Relaxed crystal structures

Li2VO3 (Imm2), relaxed in r2SCAN+U:
{"group": "Imm2", "cell": {"a": 2.841, "b": 8.85, "c": 4.064}, "sites": [["Li", "4d", 0, 0.3187, 0.01], ["V", "2a", 0, 0, 0.0607], ["O", "2a", 0, 0, 0.48], ["O", "4d", 0, 0.3511, 0.4932]]}

Li2VO3 (C2/m), relaxed in r2SCAN+U:
{"group": "C2/m", "cell": {"a": 14.951, "b": 2.881, "c": 5.032, "beta": 108.46}, "sites": [["Li", "2a", 0, 0, 0], ["Li", "2d", 0, 0.5, 0.5], ["Li", "4i", 0.168, 0, 0.5084], ["V", "4i", 0.3416, 0, 0.9888], ["O", "4i", 0.9094, 0, 0.2337], ["O", "4i", 0.2469, 0, 0.2177], ["O", "4i", 0.5919, 0, 0.2338]]}

Li2VO3 (C2/c), relaxed in r2SCAN+U:
{"group": "C2/c", "cell": {"a": 10.096, "b": 5.761, "c": 5.289, "beta": 128.68}, "sites": [["Li", "8f", 0.3304, 0.0837, 0.2328], ["V", "4e", 0, 0.1003, 0.25], ["O", "4e", 0, 0.3958, 0.25], ["O", "8f", 0.1516, 0.9341, 0.2296]]}

Li2VO3 (Cmcm), relaxed in r2SCAN+U:
{"group": "Cmcm", "cell": {"a": 10.102, "b": 5.876, "c": 4.045}, "sites": [["Li", "8g", 0.1753, 0.1579, 0.25], ["V", "4c", 0, 0.6846, 0.25], ["O", "4c", 0, 0.3588, 0.25], ["O", "8g", 0.1528, 0.8204, 0.25]]}
